Relaxed crystal structures

Nb3CP (Cmcm), relaxed in r2SCAN:
{"group": "Cmcm", "cell": {"a": 3.341, "b": 10.472, "c": 8.062}, "sites": [["Nb", "4c", 0, 0.0697, 0.25], ["Nb", "8f", 0, 0.364, 0.0586], ["C", "4a", 0, 0, 0], ["P", "4c", 0, 0.745, 0.25]]}

Y2Nb2C3 (C2/m), relaxed in r2SCAN:
{"group": "C2/m", "cell": {"a": 11.722, "b": 3.407, "c": 5.794, "beta": 108.24}, "sites": [["Y", "4i", 0.389, 0, 0.1639], ["Nb", "4i", 0.1486, 0, 0.335], ["C", "2a", 0, 0, 0], ["C", "4i", 0.2549, 0, 0.7302]]}

Nb4SiC2 (Cmcm), relaxed in r2SCAN:
{"group": "Cmcm", "cell": {"a": 3.301, "b": 10.445, "c": 11.081}, "sites": [["Nb", "4a", 0, 0, 0], ["Nb", "4c", 0, 0.4251, 0.25], ["Nb", "8f", 0, 0.2672, 0.6099], ["Si", "4c", 0, 0.1071, 0.25], ["C", "8f", 0, 0.3632, 0.0622]]}

Nb4C2P (Cmcm), relaxed in r2SCAN:
{"group": "Cmcm", "cell": {"a": 3.28, "b": 10.523, "c": 10.891}, "sites": [["Nb", "4a", 0, 0, 0], ["Nb", "4c", 0, 0.4362, 0.25], ["Nb", "8f", 0, 0.2684, 0.6122], ["P", "4c", 0, 0.1101, 0.25], ["C", "8f", 0, 0.3643, 0.0631]]}
